Relaxed surfaces of SrCa3C12Zr16N8 (R-3m)

Miller indices refer to the conventional cell with roughly a = 6.7 Å, c = 41.6 Å. A slab's termination, or an adsorbate's site, needn't be the most stable one. Unless it was free, the lattice is the bulk crystal's, which may come from another functional.

A (01-15) slab (24 C, 6 Ca, 16 N, 2 Sr and 32 Zr atoms), relaxed in RPBE with the first 40 atoms held:
80
Lattice="6.696 0 0 3.348 16.9937 0 0 0 22.876" pbc="T T F"
N 3.348 10.041 6.503
Ca 5.032 12.095 6.543
Ca 8.36 12.095 6.543
C 3.348 3.53 6.639
C 6.696 6.861 6.619
N 6.696 10.083 6.611
C 3.348 0.199 6.698
C 6.696 0.197 6.686
Zr 1.674 1.877 6.736
Zr 5.021 1.877 6.736
C 6.696 3.532 6.66
Zr 1.675 5.239 6.708
Zr 5.021 5.239 6.708
C 3.348 6.849 6.662
Zr 5.03 8.625 6.709
Zr 8.362 8.625 6.709
N 3.348 13.979 6.786
N 6.696 13.982 6.773
Zr 5.021 15.521 6.804
Zr 8.371 15.521 6.804
N 5.045 8.466 8.867
N 8.347 8.466 8.867
Zr 3.348 0.224 9.028
Zr 6.696 0.226 9.029
C 1.674 1.901 9.012
C 5.022 1.901 9.012
Zr 3.348 3.576 8.995
Zr 6.696 3.578 8.996
C 1.68 5.25 8.981
C 5.016 5.25 8.981
Zr 3.348 6.935 8.974
Zr 6.696 6.95 8.978
Sr 3.348 10.398 9.012
Ca 6.696 10.398 9.012
Zr 6.696 13.845 9.046
Zr 3.348 13.86 9.049
C 5.016 15.546 9.042
C 8.376 15.546 9.042
N 5.045 12.329 9.156
N 8.347 12.329 9.156
N 6.696 6.837 11.248
Zr 1.675 1.912 11.342
Zr 5.021 1.912 11.342
N 3.348 6.851 11.295
C 3.348 0.236 11.396
C 6.696 0.236 11.392
C 3.348 3.605 11.369
C 6.696 3.608 11.378
Zr 1.667 5.32 11.373
Zr 5.029 5.32 11.373
Ca 5.037 8.698 11.428
Ca 8.355 8.698 11.428
Zr 5.024 12.22 11.406
Zr 8.368 12.22 11.406
C 3.348 13.872 11.43
C 6.696 13.875 11.43
Zr 5.023 15.568 11.392
Zr 8.369 15.568 11.392
N 6.696 10.617 11.544
N 3.348 10.625 11.587
Zr 3.348 3.605 13.593
Zr 6.696 3.59 13.585
N 1.694 5.125 13.632
N 5.002 5.125 13.632
Zr 3.348 0.264 13.66
Zr 6.696 0.261 13.661
C 1.671 1.927 13.702
C 5.025 1.927 13.701
Zr 3.348 10.506 13.687
Zr 6.696 10.523 13.662
Zr 3.348 13.896 13.694
Zr 6.696 13.898 13.693
C 5.021 15.605 13.75
C 8.371 15.605 13.75
Ca 3.348 7.038 13.814
N 5.018 9.089 13.844
N 8.374 9.089 13.844
C 5.026 12.295 13.751
C 8.366 12.295 13.751
Sr 6.696 7.066 14.176

A (01-15) slab (24 C, 6 Ca, 16 N, 2 Sr and 32 Zr atoms), relaxed in RPBE with the first 40 atoms held:
80
Lattice="6.696 0 0 3.348 16.9937 0 0 0 22.876" pbc="T T F"
Sr 6.696 7.071 6.264
Ca 3.348 7.049 6.597
N 5.015 9.094 6.552
N 8.376 9.094 6.552
C 5.026 12.29 6.618
C 8.366 12.29 6.618
C 5.021 15.607 6.617
C 8.371 15.607 6.617
Zr 3.348 0.272 6.707
Zr 6.696 0.269 6.705
C 1.671 1.937 6.662
C 5.025 1.937 6.662
Zr 3.348 10.514 6.682
Zr 6.696 10.525 6.708
Zr 3.348 13.905 6.677
Zr 6.696 13.906 6.675
Zr 3.348 3.62 6.771
Zr 6.696 3.605 6.785
N 1.697 5.125 6.75
N 4.999 5.125 6.75
N 6.696 10.641 8.846
N 3.348 10.658 8.802
Zr 5.027 12.207 8.935
Zr 8.365 12.207 8.935
C 3.348 13.889 8.95
C 6.696 13.891 8.941
C 3.348 0.252 8.979
C 6.696 0.252 8.979
Zr 1.674 1.929 8.995
Zr 5.022 1.929 8.995
C 3.348 3.606 9.018
C 6.696 3.608 9.009
Zr 1.679 5.291 9.024
Zr 5.017 5.291 9.024
Ca 5.022 8.749 8.979
Ca 8.37 8.749 8.979
Zr 5.022 15.569 8.964
Zr 8.37 15.569 8.964
N 3.348 6.857 9.113
N 6.696 6.84 9.156
N 5.049 12.336 11.232
N 8.343 12.336 11.232
Zr 3.348 0.235 11.316
Zr 6.696 0.238 11.314
Zr 3.348 13.844 11.334
Zr 6.696 13.826 11.335
C 5.018 15.544 11.344
C 8.374 15.544 11.344
C 1.674 1.912 11.366
C 5.022 1.912 11.366
Zr 3.348 3.575 11.364
Zr 6.696 3.576 11.368
C 1.678 5.265 11.4
C 5.018 5.265 11.4
Zr 3.348 6.925 11.384
Zr 6.696 6.938 11.359
Sr 3.348 10.439 11.38
Ca 6.696 10.437 11.382
N 5.044 8.493 11.537
N 8.347 8.493 11.537
Zr 1.675 1.881 13.633
Zr 5.021 1.881 13.633
N 3.348 13.977 13.593
N 6.696 13.983 13.609
Zr 5.022 15.531 13.565
Zr 8.37 15.531 13.565
C 3.348 0.205 13.668
C 6.696 0.203 13.681
C 3.348 3.528 13.732
C 6.696 3.532 13.711
Zr 1.673 5.246 13.667
Zr 5.023 5.246 13.667
C 3.348 6.841 13.713
Zr 5.031 8.632 13.668
Zr 8.361 8.632 13.668
C 6.696 6.852 13.761
N 6.696 10.089 13.783
N 3.348 10.041 13.888
Ca 5.032 12.106 13.866
Ca 8.36 12.106 13.866

A (01-15) slab with N added as an adsorbate (24 C, 6 Ca, 17 N, 2 Sr and 32 Zr atoms), relaxed in RPBE with the first 40 atoms held:
81
Lattice="6.696 0 0 3.348 16.9937 0 0 0 22.876" pbc="T T F"
Sr 6.696 7.071 6.264
Ca 3.348 7.049 6.597
N 5.015 9.094 6.552
N 8.376 9.094 6.552
C 5.026 12.29 6.618
C 8.366 12.29 6.618
C 5.021 15.607 6.617
C 8.371 15.607 6.617
Zr 3.348 0.272 6.707
Zr 6.696 0.269 6.705
C 1.671 1.937 6.662
C 5.025 1.937 6.662
Zr 3.348 10.514 6.682
Zr 6.696 10.525 6.708
Zr 3.348 13.905 6.677
Zr 6.696 13.906 6.675
Zr 3.348 3.62 6.771
Zr 6.696 3.605 6.785
N 1.697 5.125 6.75
N 4.999 5.125 6.75
N 6.696 10.641 8.846
N 3.348 10.658 8.802
Zr 5.027 12.207 8.935
Zr 8.365 12.207 8.935
C 3.348 13.889 8.95
C 6.696 13.891 8.941
C 3.348 0.252 8.979
C 6.696 0.252 8.979
Zr 1.674 1.929 8.995
Zr 5.022 1.929 8.995
C 3.348 3.606 9.018
C 6.696 3.608 9.009
Zr 1.679 5.291 9.024
Zr 5.017 5.291 9.024
Ca 5.022 8.749 8.979
Ca 8.37 8.749 8.979
Zr 5.022 15.569 8.964
Zr 8.37 15.569 8.964
N 3.348 6.857 9.113
N 6.696 6.84 9.156
N 5.047 12.33 11.228
N 8.345 12.33 11.229
Zr 3.348 0.236 11.314
Zr 6.696 0.242 11.326
Zr 3.348 13.843 11.32
Zr 6.696 13.828 11.327
C 5.023 15.533 11.341
C 8.369 15.533 11.342
C 1.68 1.904 11.366
C 5.016 1.904 11.365
Zr 3.348 3.565 11.378
Zr 6.696 3.566 11.377
C 1.685 5.279 11.415
C 5.011 5.28 11.415
Zr 3.349 6.932 11.36
Zr 6.696 6.941 11.36
Sr 3.348 10.443 11.374
Ca 6.696 10.445 11.369
N 5.045 8.499 11.536
N 8.347 8.5 11.536
N 3.348 13.971 13.591
N 6.696 13.968 13.606
Zr 5.019 15.505 13.562
Zr 8.373 15.505 13.562
C 3.348 0.207 13.697
C 6.696 0.152 13.652
Zr 1.716 1.819 13.66
Zr 4.979 1.82 13.66
C 3.348 3.53 13.711
C 6.696 3.548 13.653
Zr 1.731 5.308 13.666
Zr 4.967 5.307 13.666
C 3.348 6.845 13.703
Zr 5.038 8.65 13.662
Zr 8.355 8.65 13.662
C 6.696 6.863 13.763
N 6.696 10.092 13.774
N 3.348 10.043 13.886
Ca 5.032 12.105 13.86
Ca 8.36 12.104 13.86
N 6.693 3.161 14.868

A (01-15) slab with N added as an adsorbate (24 C, 6 Ca, 17 N, 2 Sr and 32 Zr atoms), relaxed in RPBE with the first 40 atoms held:
81
Lattice="6.696 0 0 3.348 16.9937 0 0 0 22.876" pbc="T T F"
N 3.348 10.041 6.503
Ca 5.032 12.095 6.543
Ca 8.36 12.095 6.543
C 3.348 3.53 6.639
C 6.696 6.861 6.619
N 6.696 10.083 6.611
C 3.348 0.199 6.698
C 6.696 0.197 6.686
Zr 1.674 1.877 6.736
Zr 5.021 1.877 6.736
C 6.696 3.532 6.66
Zr 1.675 5.239 6.708
Zr 5.021 5.239 6.708
C 3.348 6.849 6.662
Zr 5.03 8.625 6.709
Zr 8.362 8.625 6.709
N 3.348 13.979 6.786
N 6.696 13.982 6.773
Zr 5.021 15.521 6.804
Zr 8.371 15.521 6.804
N 5.045 8.466 8.867
N 8.347 8.466 8.867
Zr 3.348 0.224 9.028
Zr 6.696 0.226 9.029
C 1.674 1.901 9.012
C 5.022 1.901 9.012
Zr 3.348 3.576 8.995
Zr 6.696 3.578 8.996
C 1.68 5.25 8.981
C 5.016 5.25 8.981
Zr 3.348 6.935 8.974
Zr 6.696 6.95 8.978
Sr 3.348 10.398 9.012
Ca 6.696 10.398 9.012
Zr 6.696 13.845 9.046
Zr 3.348 13.86 9.049
C 5.016 15.546 9.042
C 8.376 15.546 9.042
N 5.045 12.329 9.156
N 8.347 12.329 9.156
N 6.698 6.844 11.246
Zr 5.02 1.911 11.341
N 3.346 6.858 11.292
C 3.356 0.245 11.395
C 6.689 0.245 11.393
Zr 1.675 1.909 11.354
C 3.352 3.616 11.367
C 6.693 3.619 11.375
Zr 1.667 5.321 11.359
Zr 5.029 5.317 11.365
Ca 5.037 8.688 11.414
Ca 8.354 8.689 11.42
Zr 5.023 12.218 11.406
Zr 8.366 12.212 11.383
C 3.341 13.858 11.444
C 6.703 13.861 11.444
Zr 5.022 15.578 11.404
Zr 8.369 15.578 11.406
N 6.695 10.611 11.543
N 3.349 10.619 11.587
Zr 3.346 3.63 13.59
Zr 6.701 3.614 13.583
N 1.693 5.131 13.63
N 5 5.138 13.631
Zr 3.39 0.325 13.687
Zr 6.656 0.321 13.686
C 5.025 1.924 13.726
C 1.67 1.974 13.677
Zr 3.353 10.486 13.681
Zr 6.689 10.504 13.656
C 8.367 12.294 13.736
Zr 3.29 13.836 13.696
Zr 6.752 13.838 13.694
C 5.023 15.59 13.68
C 8.371 15.6 13.734
Ca 3.348 7.036 13.805
N 5.019 9.085 13.831
N 8.372 9.09 13.847
C 5.027 12.284 13.759
Sr 6.697 7.064 14.175
N 5.022 15.955 14.902
